Relaxed structures from a DFT study of Cl substituting for Si at the coincidence interface of tetragonal MoSi2(110) with β-Si3N4(0001)

They can include metastable forms and reference structures, such as a clean host or a free molecule. Learned potentials proposed many of the starting structures, and made any amorphous part.

A periodic cell (ClMo18N32Si59), relaxed in r2SCAN with the first 23 atoms held:
110
Lattice="6.7653 3.9183 0 -6.7868 3.9183 0 -1.0811 -1.0037 25.6823" pbc="T T T"
Si 0.941 5.972 0.062
Si -1.413 4.756 0.24
Mo -3.772 3.502 0.374
Si 0.759 0.897 0.512
Mo 5.305 3.437 0.501
Si 3.086 4.744 0.546
Mo 0.748 3.453 0.586
N -0.237 2.461 22.421
N 4.633 2.502 22.407
N -4.623 2.764 22.398
Si 1.504 2.248 22.485
Si 3.913 4.116 22.478
Si 1.093 5.274 22.542
N 2.167 3.876 22.606
N -2.298 1.153 23.783
N 2.047 1.276 23.806
Si -4.085 3.576 23.821
Si -1.153 2.476 23.9
N -2.33 3.887 23.904
Si -1.728 5.633 23.895
N 0.05 5.395 23.954
Si -2.576 1.001 25.525
Si 1.743 1.267 25.553
Si -0.36 0.152 2.647
Si -4.86 2.783 2.646
Si -2.62 4.077 2.566
Mo -2.608 1.479 2.734
Mo 1.915 1.455 2.726
Si -0.359 2.766 2.702
Si 4.174 2.755 2.653
Si 1.914 4.074 2.699
Mo -0.353 5.383 2.71
Si 0.819 0.792 4.907
Si 3.064 2.094 4.93
Mo -3.712 3.408 4.944
Mo 5.316 3.401 4.947
Si -1.452 4.715 4.902
Si 3.065 4.716 4.917
Si 0.786 6.011 4.919
Si -1.457 2.099 4.951
Mo 0.801 3.402 4.963
Si -0.309 0.112 7.188
Mo -2.564 1.421 7.179
Mo 1.954 1.425 7.179
Si -4.821 2.727 7.19
Si -0.287 2.74 7.209
Si 4.213 2.732 7.198
Si -2.574 4.031 7.2
Si 1.936 4.03 7.236
Mo -0.304 5.34 7.181
Mo 5.316 3.352 9.35
Si 0.857 0.749 9.399
Si -1.375 2.041 9.412
Mo -3.638 3.334 9.402
Si 3.091 2.049 9.458
Mo 0.828 3.392 9.488
Si -1.391 4.695 9.46
Si 3.099 4.675 9.491
Si 0.811 6.008 9.541
Mo -2.416 1.29 11.572
Mo 1.977 1.3 11.564
Si -2.514 4.017 11.572
Mo -0.33 5.476 11.72
Si 2.009 4.008 11.837
Si 4.094 2.547 11.973
Cl -0.171 0.136 12.214
Si -0.43 2.995 12.223
Si -4.341 2.749 12.275
N 4.574 2.583 13.787
N 2.127 3.92 13.809
Si 1.515 2.197 13.862
N -0.214 2.548 13.927
Si 3.93 4.263 13.853
Si 0.948 5.279 13.928
N -4.761 2.727 13.981
N -2.416 3.911 15.124
Si -1.747 5.543 15.194
N -2.345 1.092 15.333
N 1.941 1.386 15.335
Si -1.32 2.527 15.252
Si -4.162 3.685 15.268
N -0.006 5.317 15.357
Si 1.414 2.284 16.728
N -0.346 2.475 16.716
N 4.602 2.477 16.683
N -4.668 2.854 16.726
N 2.124 3.913 16.674
Si 3.892 4.101 16.721
Si 1.063 5.335 16.743
Si -1.336 2.468 18.148
Si -4.152 3.713 18.145
N -2.389 3.898 18.121
Si -1.677 5.521 18.124
N -2.357 1.018 18.162
N 1.904 1.412 18.16
N 0.089 5.345 18.184
Si 1.432 2.271 19.601
N -0.332 2.448 19.581
N 4.646 2.462 19.575
N -4.649 2.85 19.578
N 2.146 3.893 19.62
Si 3.912 4.08 19.597
Si 1.093 5.32 19.621
N -2.341 1.022 21.019
N 1.948 1.393 21.02
Si -1.301 2.456 21.03
Si -4.122 3.689 21.005
Si -1.648 5.511 21.014
N -2.36 3.885 21.062
N 0.111 5.317 21.069

A periodic cell (ClMo18N32Si59), relaxed in r2SCAN with the first 23 atoms held:
110
Lattice="6.7653 3.9183 0 -6.7868 3.9183 0 -1.0811 -1.0037 25.6823" pbc="T T T"
Si 0.941 5.972 0.062
Si -1.413 4.756 0.24
Mo -3.772 3.502 0.374
Si 0.759 0.897 0.512
Mo 5.305 3.437 0.501
Si 3.086 4.744 0.546
Mo 0.748 3.453 0.586
N -0.237 2.461 22.421
N 4.633 2.502 22.407
N -4.623 2.764 22.398
Si 1.504 2.248 22.485
Si 3.913 4.116 22.478
Si 1.093 5.274 22.542
N 2.167 3.876 22.606
N -2.298 1.153 23.783
N 2.047 1.276 23.806
Si -4.085 3.576 23.821
Si -1.153 2.476 23.9
N -2.33 3.887 23.904
Si -1.728 5.633 23.895
N 0.05 5.395 23.954
Si -2.576 1.001 25.525
Si 1.743 1.267 25.553
Si -2.628 4.091 2.57
Si -0.37 0.168 2.652
Mo -2.617 1.494 2.741
Mo 1.907 1.471 2.734
Si -4.866 2.8 2.654
Si -0.367 2.783 2.707
Si 4.167 2.773 2.66
Si 1.904 4.089 2.703
Mo -0.36 5.397 2.718
Si 0.807 0.822 4.914
Si 3.046 2.122 4.939
Si -1.465 4.746 4.915
Si 3.051 4.75 4.926
Si 0.771 6.04 4.925
Si -1.476 2.128 4.96
Mo -3.727 3.437 4.966
Mo 0.785 3.431 4.976
Mo 5.302 3.433 4.961
Si -0.328 0.152 7.204
Mo -2.588 1.469 7.212
Mo 1.938 1.466 7.204
Si -4.84 2.773 7.221
Si -0.309 2.786 7.215
Si 4.2 2.784 7.184
Si -2.601 4.071 7.219
Si 1.914 4.078 7.237
Mo -0.327 5.391 7.197
Si 0.82 0.817 9.441
Si 3.077 2.123 9.438
Mo 5.335 3.416 9.426
Si -1.396 4.741 9.412
Si -1.423 2.105 9.451
Mo -3.663 3.429 9.492
Mo 0.806 3.437 9.471
Si 3.06 4.73 9.494
Si 0.783 6.026 9.589
Si -0.32 0.155 11.586
Mo -2.577 1.427 11.588
Mo 1.976 1.401 11.55
Si 4.145 2.811 11.803
Mo -0.452 5.418 11.786
Cl -2.702 3.946 11.903
Si 1.92 4.02 11.858
Si -5.09 2.806 12.137
Si -0.278 2.498 12.175
N 4.703 2.558 13.7
N 2.166 3.895 13.841
Si 3.996 4.231 13.822
Si 1.538 2.184 13.876
N -0.191 2.476 13.948
N -4.824 2.729 13.907
Si 0.947 5.208 13.948
N -2.413 3.873 15.103
Si -4.164 3.641 15.22
Si -1.732 5.505 15.166
N -2.329 1.058 15.315
N 1.981 1.359 15.328
Si -1.306 2.498 15.251
N 0 5.258 15.372
Si 1.429 2.253 16.723
N -0.332 2.445 16.713
N 4.613 2.449 16.656
N -4.659 2.821 16.697
N 2.135 3.881 16.678
Si 3.901 4.072 16.708
Si 1.072 5.301 16.749
N -2.351 0.994 18.148
Si -1.326 2.445 18.142
Si -4.143 3.686 18.125
N -2.381 3.875 18.105
Si -1.671 5.5 18.111
N 1.912 1.385 18.155
N 0.094 5.326 18.184
Si 1.438 2.253 19.596
N -0.327 2.431 19.576
N 4.649 2.447 19.562
N -4.641 2.834 19.568
N 2.149 3.877 19.616
Si 3.915 4.065 19.59
Si 1.097 5.306 19.621
N -2.339 1.013 21.012
N 1.949 1.384 21.019
Si -1.298 2.448 21.026
Si -4.12 3.68 20.999
Si -1.648 5.506 21.012
N -2.357 3.878 21.056
N 0.113 5.313 21.067

A periodic cell (ClMo18N32Si59), relaxed in r2SCAN with the first 23 atoms held:
110
Lattice="6.7653 3.9183 0 -6.7868 3.9183 0 -1.0811 -1.0037 25.6823" pbc="T T T"
Si 0.941 5.972 0.062
Si -1.413 4.756 0.24
Mo -3.772 3.502 0.374
Si 0.759 0.897 0.512
Mo 5.305 3.437 0.501
Si 3.086 4.744 0.546
Mo 0.748 3.453 0.586
N -0.237 2.461 22.421
N 4.633 2.502 22.407
N -4.623 2.764 22.398
Si 1.504 2.248 22.485
Si 3.913 4.116 22.478
Si 1.093 5.274 22.542
N 2.167 3.876 22.606
N -2.298 1.153 23.783
N 2.047 1.276 23.806
Si -4.085 3.576 23.821
Si -1.153 2.476 23.9
N -2.33 3.887 23.904
Si -1.728 5.633 23.895
N 0.05 5.395 23.954
Si -2.576 1.001 25.525
Si 1.743 1.267 25.553
Si -2.616 4.093 2.536
Si -0.356 0.166 2.625
Si -4.859 2.798 2.615
Si 4.173 2.766 2.628
Mo -2.602 1.497 2.694
Mo 1.923 1.471 2.69
Si -0.361 2.777 2.671
Si 1.921 4.089 2.67
Mo -0.348 5.399 2.663
Si -1.451 4.738 4.843
Si 0.821 0.818 4.854
Si -1.455 2.122 4.881
Si 3.062 2.118 4.879
Mo -3.71 3.434 4.888
Mo 0.803 3.426 4.902
Mo 5.321 3.426 4.893
Si 3.071 4.743 4.865
Si 0.787 6.033 4.862
Si -0.298 0.151 7.137
Mo -2.55 1.469 7.094
Mo 1.956 1.464 7.115
Si -4.811 2.775 7.098
Si -0.314 2.759 7.095
Si 4.223 2.767 7.098
Si -2.571 4.068 7.14
Si 1.94 4.066 7.132
Mo -0.305 5.37 7.11
Si 3.146 2.09 9.337
Mo -3.661 3.417 9.349
Mo 0.879 3.438 9.321
Mo 5.38 3.417 9.298
Si 3.149 4.738 9.269
Si 0.836 6.061 9.335
Si 0.856 0.804 9.398
Si -1.421 2.101 9.441
Si -1.417 4.719 9.405
Cl 1.84 3.972 11.421
Si -0.464 0.075 11.526
Mo 1.951 1.552 11.509
Mo -0.152 5.322 11.519
Mo -2.678 1.267 11.554
Si -2.572 3.918 11.573
Si -0.628 2.461 12.292
Si -5.087 3.183 12.312
Si -2.331 6.244 12.334
Si 1.461 2.252 13.932
Si 0.889 5.223 13.945
N -0.292 2.438 13.996
N -4.819 2.742 13.957
Si 3.768 4.196 13.978
N 4.447 2.587 14.053
N 2.042 3.913 14.093
N -2.45 3.892 15.191
Si -1.376 2.493 15.327
Si -4.195 3.67 15.297
Si -1.782 5.522 15.337
N -2.425 1.095 15.396
N 1.893 1.354 15.362
N -0.042 5.31 15.404
N -4.691 2.823 16.745
Si 1.388 2.256 16.767
N -0.372 2.455 16.76
N 4.57 2.465 16.792
N 2.091 3.881 16.799
Si 3.85 4.085 16.791
Si 1.034 5.303 16.78
N -2.376 1.013 18.209
N 1.882 1.377 18.188
Si -1.353 2.456 18.188
Si -4.169 3.686 18.163
N -2.407 3.882 18.164
N 0.068 5.327 18.227
Si -1.694 5.505 18.193
Si 1.426 2.255 19.619
N -0.336 2.441 19.604
N 4.632 2.455 19.623
N -4.657 2.828 19.598
Si 3.898 4.069 19.632
Si 1.086 5.3 19.645
N 2.139 3.875 19.664
N -2.344 1.024 21.035
N 1.944 1.38 21.032
Si -1.306 2.453 21.043
Si -4.124 3.682 21.009
Si -1.651 5.5 21.037
N -2.363 3.878 21.08
N 0.104 5.307 21.088

A periodic cell (ClMo18N32Si59), relaxed in r2SCAN with the first 23 atoms held:
110
Lattice="6.7653 3.9183 0 -6.7868 3.9183 0 -1.0811 -1.0037 25.6823" pbc="T T T"
Si 0.941 5.972 0.062
Si -1.413 4.756 0.24
Mo -3.772 3.502 0.374
Si 0.759 0.897 0.512
Mo 5.305 3.437 0.501
Si 3.086 4.744 0.546
Mo 0.748 3.453 0.586
N -0.237 2.461 22.421
N 4.633 2.502 22.407
N -4.623 2.764 22.398
Si 1.504 2.248 22.485
Si 3.913 4.116 22.478
Si 1.093 5.274 22.542
N 2.167 3.876 22.606
N -2.298 1.153 23.783
N 2.047 1.276 23.806
Si -4.085 3.576 23.821
Si -1.153 2.476 23.9
N -2.33 3.887 23.904
Si -1.728 5.633 23.895
N 0.05 5.395 23.954
Si -2.576 1.001 25.525
Si 1.743 1.267 25.553
Si -4.914 2.825 2.64
Si -2.668 4.118 2.567
Si -0.409 0.197 2.652
Mo -2.661 1.52 2.737
Mo 1.865 1.495 2.731
Si -0.414 2.81 2.693
Si 4.122 2.799 2.654
Si 1.864 4.119 2.699
Mo -0.406 5.421 2.711
Si 0.722 0.871 4.91
Si 2.972 2.174 4.937
Mo -3.805 3.482 4.943
Si -1.545 4.793 4.904
Si 2.97 4.798 4.917
Si 0.691 6.088 4.923
Si -1.552 2.177 4.952
Mo 0.706 3.481 4.958
Mo 5.224 3.482 4.951
Si -0.447 0.219 7.218
Mo -2.69 1.532 7.19
Mo 1.825 1.541 7.166
Si -4.958 2.842 7.181
Si -0.428 2.846 7.188
Si 4.087 2.853 7.189
Si -2.705 4.155 7.2
Si 1.812 4.152 7.224
Mo -0.445 5.468 7.187
Si 0.703 0.849 9.402
Si -1.643 2.245 9.449
Si 2.953 2.22 9.427
Mo -3.839 3.534 9.364
Mo 0.679 3.498 9.382
Mo 5.168 3.513 9.466
Si -1.544 4.805 9.501
Si 2.903 4.864 9.524
Si 0.671 6.098 9.556
Si -0.697 0.854 11.395
Mo 1.786 1.545 11.525
Si -2.728 4.121 11.59
Si 1.767 4.033 11.653
Mo -0.435 5.43 11.739
Mo -2.914 1.624 11.77
Si 4.05 2.625 12
Si -0.498 2.985 12.384
Cl -6.252 3.645 12.732
N 4.723 2.578 13.736
Si 1.603 2.228 13.921
N -4.198 2.49 13.869
Si 3.999 4.239 13.93
Si 1.304 5.239 13.907
N -0.123 2.534 14.023
N 2.283 3.821 14.1
Si -3.948 3.582 15.197
N -2.221 3.911 15.167
Si -1.557 5.54 15.162
N 2.043 1.269 15.303
Si -1.189 2.497 15.338
N 0.208 5.393 15.268
N -2.159 1.034 15.378
Si 1.551 2.21 16.729
N -4.498 2.797 16.701
N 2.252 3.851 16.741
Si 4.02 4.054 16.743
Si 1.206 5.302 16.724
N -2.048 6.357 16.661
N -0.207 2.446 16.771
Si -4.042 3.665 18.136
N -2.282 3.862 18.135
Si -1.575 5.487 18.111
N -2.255 0.986 18.179
N 2.007 1.359 18.175
Si -1.232 2.436 18.171
N 0.19 5.324 18.152
Si 1.503 2.241 19.603
N -0.26 2.423 19.608
N -4.579 2.82 19.575
N 2.209 3.865 19.633
Si 3.973 4.054 19.598
Si 1.157 5.295 19.615
N -2.077 6.356 19.557
N -2.31 1.008 21.023
N 1.982 1.377 21.036
Si -1.273 2.443 21.026
Si -4.09 3.675 21.005
Si -1.62 5.501 21.011
N -2.329 3.873 21.067
N 0.141 5.309 21.055

A periodic cell (ClMo18N32Si59), relaxed in r2SCAN with the first 23 atoms held:
110
Lattice="6.7653 3.9183 0 -6.7868 3.9183 0 -1.0811 -1.0037 25.6823" pbc="T T T"
Si 0.941 5.972 0.062
Si -1.413 4.756 0.24
Mo -3.772 3.502 0.374
Si 0.759 0.897 0.512
Mo 5.305 3.437 0.501
Si 3.086 4.744 0.546
Mo 0.748 3.453 0.586
N -0.237 2.461 22.421
N 4.633 2.502 22.407
N -4.623 2.764 22.398
Si 1.504 2.248 22.485
Si 3.913 4.116 22.478
Si 1.093 5.274 22.542
N 2.167 3.876 22.606
N -2.298 1.153 23.783
N 2.047 1.276 23.806
Si -4.085 3.576 23.821
Si -1.153 2.476 23.9
N -2.33 3.887 23.904
Si -1.728 5.633 23.895
N 0.05 5.395 23.954
Si -2.576 1.001 25.525
Si 1.743 1.267 25.553
Si -2.606 4.079 2.539
Si -0.349 0.151 2.633
Si -4.849 2.783 2.618
Si 4.182 2.753 2.636
Mo -2.594 1.48 2.712
Mo 1.928 1.456 2.707
Si -0.35 2.761 2.682
Si 1.927 4.072 2.681
Mo -0.342 5.382 2.685
Si 0.839 0.792 4.874
Si -1.436 2.095 4.915
Si 3.082 2.091 4.9
Mo -3.687 3.408 4.9
Mo 0.819 3.397 4.929
Mo 5.334 3.403 4.918
Si -1.432 4.712 4.88
Si 3.088 4.714 4.881
Si 0.8 6.006 4.862
Si -4.77 2.74 7.043
Mo 1.978 1.427 7.15
Si 4.25 2.726 7.148
Mo -0.295 5.339 7.102
Si -0.274 0.111 7.163
Mo -2.528 1.404 7.151
Si -0.268 2.743 7.171
Si -2.555 4.024 7.157
Si 1.972 4.028 7.16
Mo -3.643 3.353 9.321
Mo 0.874 3.443 9.344
Si 0.854 0.898 9.428
Si -1.395 2.054 9.423
Si 3.127 2.051 9.415
Mo 5.471 3.321 9.359
Si -1.49 4.611 9.425
Si 3.246 4.566 9.424
Cl 0.899 5.961 9.547
Mo 2.013 1.379 11.543
Mo -0.208 5.291 11.528
Mo -2.559 1.337 11.561
Si -2.553 3.925 11.605
Si -0.29 0.089 11.651
Si 2.014 3.906 11.934
Si -0.45 2.655 12.229
Si 4.399 2.402 12.274
Si -4.682 2.908 12.311
N 2.018 3.928 13.848
Si 1.459 2.174 13.896
Si 3.82 4.293 13.921
Si 0.788 5.287 13.908
N -0.274 2.474 13.97
N 4.412 2.643 14.013
N -4.865 2.721 14.025
N -2.476 3.916 15.158
Si -1.376 2.536 15.291
Si -4.22 3.667 15.298
Si -1.829 5.553 15.301
N -2.435 1.135 15.382
N 1.891 1.369 15.363
N -0.088 5.312 15.393
Si 1.371 2.279 16.747
N -0.388 2.476 16.741
N 2.074 3.908 16.699
N 4.549 2.489 16.77
N -4.717 2.844 16.755
Si 3.836 4.112 16.762
Si 1.009 5.328 16.756
N -2.423 3.899 18.148
N -2.394 1.027 18.192
N 1.87 1.406 18.175
Si -1.369 2.471 18.172
Si -4.187 3.708 18.16
N 0.055 5.337 18.212
Si -1.708 5.522 18.173
Si 1.413 2.269 19.611
N -0.35 2.449 19.593
N 4.626 2.465 19.613
N -4.67 2.846 19.593
N 2.129 3.889 19.637
Si 3.891 4.08 19.62
Si 1.076 5.315 19.632
N -2.35 1.026 21.03
N 1.939 1.39 21.025
Si -1.311 2.457 21.04
Si -4.13 3.689 21.008
Si -1.654 5.506 21.029
N -2.368 3.884 21.075
N 0.102 5.312 21.082

A periodic cell (ClMo18N32Si59), relaxed in r2SCAN with the first 23 atoms held:
110
Lattice="6.7653 3.9183 0 -6.7868 3.9183 0 -1.0811 -1.0037 25.6823" pbc="T T T"
Si 0.941 5.972 0.062
Si -1.413 4.756 0.24
Mo -3.772 3.502 0.374
Si 0.759 0.897 0.512
Mo 5.305 3.437 0.501
Si 3.086 4.744 0.546
Mo 0.748 3.453 0.586
N -0.237 2.461 22.421
N 4.633 2.502 22.407
N -4.623 2.764 22.398
Si 1.504 2.248 22.485
Si 3.913 4.116 22.478
Si 1.093 5.274 22.542
N 2.167 3.876 22.606
N -2.298 1.153 23.783
N 2.047 1.276 23.806
Si -4.085 3.576 23.821
Si -1.153 2.476 23.9
N -2.33 3.887 23.904
Si -1.728 5.633 23.895
N 0.05 5.395 23.954
Si -2.576 1.001 25.525
Si 1.743 1.267 25.553
Si -2.614 4.081 2.546
Si -0.352 0.156 2.628
Si -4.856 2.786 2.625
Si 4.178 2.757 2.631
Mo -2.601 1.486 2.714
Mo 1.922 1.46 2.711
Si -0.357 2.768 2.681
Si 1.92 4.079 2.681
Mo -0.346 5.386 2.686
Si 0.828 0.802 4.891
Si -1.448 2.105 4.917
Si 3.066 2.099 4.884
Mo -3.703 3.415 4.913
Mo 0.806 3.41 4.933
Mo 5.331 3.414 4.908
Si -1.443 4.721 4.862
Si 3.076 4.727 4.883
Si 0.793 6.017 4.881
Si 4.253 2.758 7.049
Mo 1.968 1.429 7.123
Si -4.806 2.749 7.138
Mo -0.299 5.346 7.148
Si -0.304 0.119 7.168
Mo -2.558 1.438 7.151
Si -0.277 2.74 7.171
Si -2.556 4.039 7.155
Si 1.953 4.048 7.164
Mo 0.911 3.339 9.344
Mo 5.367 3.369 9.335
Si 0.756 0.701 9.425
Si -1.414 2.053 9.422
Mo -3.645 3.446 9.352
Si -1.294 4.585 9.428
Si 3.076 4.828 9.431
Si 0.839 5.985 9.419
Cl 3.109 2.09 9.518
Mo 1.975 1.424 11.508
Si -0.332 0.05 11.607
Mo -2.569 1.304 11.571
Si -2.53 3.922 11.639
Mo -0.211 5.323 11.565
Si 1.949 3.98 11.94
Si -0.434 2.595 12.206
Si 4.424 2.442 12.302
Si -4.836 2.968 12.262
Si 1.462 2.163 13.885
N 2.023 3.917 13.861
Si 3.818 4.277 13.935
Si 0.808 5.283 13.92
N -0.272 2.461 13.955
N 4.413 2.632 14.037
N -4.848 2.724 13.991
N -2.464 3.909 15.155
Si -1.367 2.527 15.285
Si -4.208 3.659 15.284
Si -1.816 5.543 15.312
N -2.43 1.131 15.386
N 1.897 1.359 15.352
N -0.074 5.309 15.399
Si 1.38 2.269 16.742
N -0.379 2.469 16.735
N -4.705 2.836 16.744
N 2.083 3.899 16.701
N 4.559 2.482 16.776
Si 3.845 4.104 16.766
Si 1.021 5.32 16.761
N -2.414 3.894 18.144
N -2.386 1.022 18.193
N 1.876 1.398 18.17
Si -1.36 2.466 18.169
Si -4.178 3.701 18.155
N 0.064 5.332 18.213
Si -1.699 5.516 18.179
Si 1.418 2.264 19.608
N -0.344 2.446 19.591
N 4.632 2.461 19.614
N -4.664 2.842 19.59
N 2.134 3.884 19.636
Si 3.897 4.076 19.621
Si 1.082 5.311 19.634
N -2.348 1.025 21.03
N 1.941 1.388 21.024
Si -1.308 2.456 21.038
Si -4.127 3.687 21.007
Si -1.652 5.504 21.032
N -2.365 3.882 21.073
N 0.104 5.31 21.082

A periodic cell (ClMo18N32Si59), relaxed in r2SCAN with the first 23 atoms held:
110
Lattice="6.7653 3.9183 0 -6.7868 3.9183 0 -1.0811 -1.0037 25.6823" pbc="T T T"
Si 0.941 5.972 0.062
Si -1.413 4.756 0.24
Mo -3.772 3.502 0.374
Si 0.759 0.897 0.512
Mo 5.305 3.437 0.501
Si 3.086 4.744 0.546
Mo 0.748 3.453 0.586
N -0.237 2.461 22.421
N 4.633 2.502 22.407
N -4.623 2.764 22.398
Si 1.504 2.248 22.485
Si 3.913 4.116 22.478
Si 1.093 5.274 22.542
N 2.167 3.876 22.606
N -2.298 1.153 23.783
N 2.047 1.276 23.806
Si -4.085 3.576 23.821
Si -1.153 2.476 23.9
N -2.33 3.887 23.904
Si -1.728 5.633 23.895
N 0.05 5.395 23.954
Si -2.576 1.001 25.525
Si 1.743 1.267 25.553
Si -0.429 0.2 2.646
Si -4.932 2.828 2.631
Si 4.1 2.801 2.638
Si -2.686 4.12 2.563
Mo -2.681 1.522 2.731
Mo 1.845 1.497 2.723
Si -0.436 2.814 2.678
Si 1.844 4.124 2.694
Mo -0.427 5.424 2.702
Si 0.688 0.878 4.89
Si -1.589 2.181 4.933
Si 2.934 2.178 4.918
Mo -3.842 3.488 4.933
Mo 0.672 3.483 4.942
Mo 5.188 3.486 4.936
Si -1.58 4.798 4.888
Si 2.936 4.804 4.901
Si 0.659 6.094 4.906
Si 4.031 2.865 7.149
Si -0.491 0.222 7.182
Mo 1.778 1.547 7.159
Mo -2.749 1.551 7.17
Si -4.998 2.856 7.177
Si -0.484 2.853 7.152
Si -2.768 4.151 7.187
Si 1.757 4.161 7.197
Mo -0.494 5.467 7.162
Si 0.587 0.901 9.375
Si -1.652 2.148 9.425
Si 2.871 2.24 9.384
Mo -3.926 3.529 9.431
Mo 0.571 3.539 9.352
Mo 5.14 3.524 9.365
Si -1.635 4.931 9.394
Si 2.882 4.811 9.477
Si 0.606 6.123 9.544
Si -2.239 3.694 11.293
Mo 1.627 1.639 11.459
Si -0.613 0.354 11.56
Si 1.613 4.158 11.552
Mo -2.856 1.477 11.719
Mo -0.509 5.58 11.856
Si -5.138 3.126 12.077
Si -0.397 2.756 12.384
Cl -3.018 5.327 12.472
N -4.46 2.727 13.729
Si 1.584 2.261 13.9
Si 4.3 4.108 13.888
Si 1.301 5.194 13.928
N -1.443 6.654 13.929
N 2.452 3.851 13.966
N -0.114 2.566 14.071
Si -3.946 3.683 15.205
N -2.209 3.962 15.18
Si -1.381 5.574 15.248
N 2.074 1.344 15.295
N -2.191 1.099 15.363
Si -1.193 2.537 15.369
N 0.332 5.227 15.356
Si 1.575 2.237 16.741
N -4.466 2.824 16.675
Si 4.08 4.069 16.738
N -1.948 6.388 16.706
N -0.183 2.459 16.788
N 2.326 3.841 16.754
Si 1.295 5.277 16.774
Si -4.006 3.68 18.137
N -2.247 3.878 18.146
Si -1.522 5.499 18.143
N -2.231 1.005 18.184
N 2.03 1.365 18.175
Si -1.204 2.447 18.188
N 0.244 5.317 18.175
Si 1.524 2.244 19.61
N -0.237 2.428 19.621
N -4.549 2.825 19.571
N 2.236 3.865 19.641
Si 3.998 4.061 19.6
Si 1.189 5.297 19.636
N -2.045 6.366 19.57
N -2.3 1.014 21.025
N 1.994 1.377 21.038
Si -1.264 2.446 21.031
Si -4.075 3.676 21.011
Si -1.608 5.504 21.022
N -2.316 3.877 21.069
N 0.153 5.31 21.058

A slab (ClMo18N32Si59), relaxed in r2SCAN with the first 23 atoms held:
110
Lattice="6.7653 3.9183 0 -6.7868 3.9183 0 0 0 36.77" pbc="T T F"
N -0.237 2.461 15.292
N -4.623 2.764 15.269
Si 3.913 4.116 15.349
N -2.154 6.42 15.278
Si 1.504 2.248 15.356
Si 1.093 5.274 15.412
N 2.167 3.876 15.477
N 2.047 1.276 16.677
Si -4.085 3.576 16.692
N 4.467 5.071 16.654
Si -1.153 2.476 16.771
N -2.33 3.887 16.775
N 0.05 5.395 16.824
Si -1.728 5.633 16.766
Si 1.743 1.267 18.424
Si 4.189 4.919 18.395
Si -0.14 4.968 18.615
Si -2.494 3.752 18.793
Mo 1.912 6.416 18.927
Mo -0.333 2.449 19.139
Si 2.005 3.74 19.099
Si 6.443 3.812 19.066
Mo -2.563 6.351 19.054
N 2.169 3.866 6.498
N -0.301 2.463 6.699
N -4.592 2.794 6.7
N -2.16 6.348 6.703
Si 1.283 2.416 6.935
Si 3.868 3.822 6.936
Si 1.354 5.358 6.942
Si -1.312 2.446 8.045
Si -4.104 3.682 8.044
Si -1.638 5.479 8.048
N 1.977 1.416 8.137
N -2.352 3.869 8.073
N 4.381 4.925 8.137
N 0.143 5.255 8.146
N 2.169 3.866 9.544
Si 1.424 2.24 9.604
N -0.336 2.396 9.563
N -4.633 2.862 9.563
Si 3.951 4.034 9.604
Si 1.13 5.324 9.615
N -2.08 6.352 9.566
N 1.94 1.386 11.025
Si -1.308 2.441 11.002
Si -4.111 3.687 10.997
N -2.352 3.87 11.017
N 4.431 4.91 11.022
N 0.136 5.306 11.041
Si -1.631 5.486 11.004
N -0.31 2.424 12.444
N -4.625 2.834 12.44
N -2.109 6.363 12.444
Si 1.453 2.251 12.467
N 2.172 3.87 12.489
Si 3.936 4.058 12.466
Si 1.123 5.301 12.49
N 1.958 1.383 13.893
Si -1.289 2.448 13.892
Si -4.109 3.679 13.872
N -2.347 3.876 13.938
N 4.435 4.931 13.885
N 0.124 5.307 13.933
Si -1.637 5.502 13.889
Si -3.726 3.095 21.126
Si 5.298 3.089 21.207
Si -3.717 5.694 21.211
Si 0.8 5.722 21.203
Mo 0.809 0.473 21.288
Si -1.465 1.789 21.256
Si 0.807 3.096 21.256
Mo -1.46 4.401 21.272
Mo 3.05 4.417 21.294
Si 1.936 1.136 23.499
Mo -0.323 2.441 23.524
Mo 4.191 2.445 23.517
Si -2.575 3.757 23.461
Si 1.945 3.76 23.477
Si 6.458 3.753 23.465
Si -0.34 5.05 23.482
Si 4.181 5.057 23.514
Mo 1.928 6.366 23.51
Si -3.713 3.094 25.747
Mo 0.805 0.481 25.755
Si -1.443 1.794 25.772
Si 3.079 1.797 25.766
Si 0.803 3.1 25.76
Si 5.322 3.094 25.753
Mo -1.453 4.402 25.755
Mo 3.06 4.406 25.76
Si 0.803 5.714 25.76
Si 1.895 1.111 27.968
Mo 4.167 2.426 27.959
Mo -0.32 2.465 27.997
Si -2.566 3.752 28.045
Si 1.944 3.766 28.049
Mo 1.946 6.354 27.994
Si 6.438 3.742 28.078
Si 4.207 5.025 28.075
Si -0.347 5.087 28.073
Si 2.981 1.742 30.086
Mo 0.805 0.481 30.184
Mo 3.121 4.375 30.218
Mo -1.451 4.471 30.217
Si -1.419 1.899 30.298
Si -3.712 3.065 30.256
Si 0.777 3.114 30.257
Si 0.906 5.685 30.298
Cl 4.168 2.42 31.966
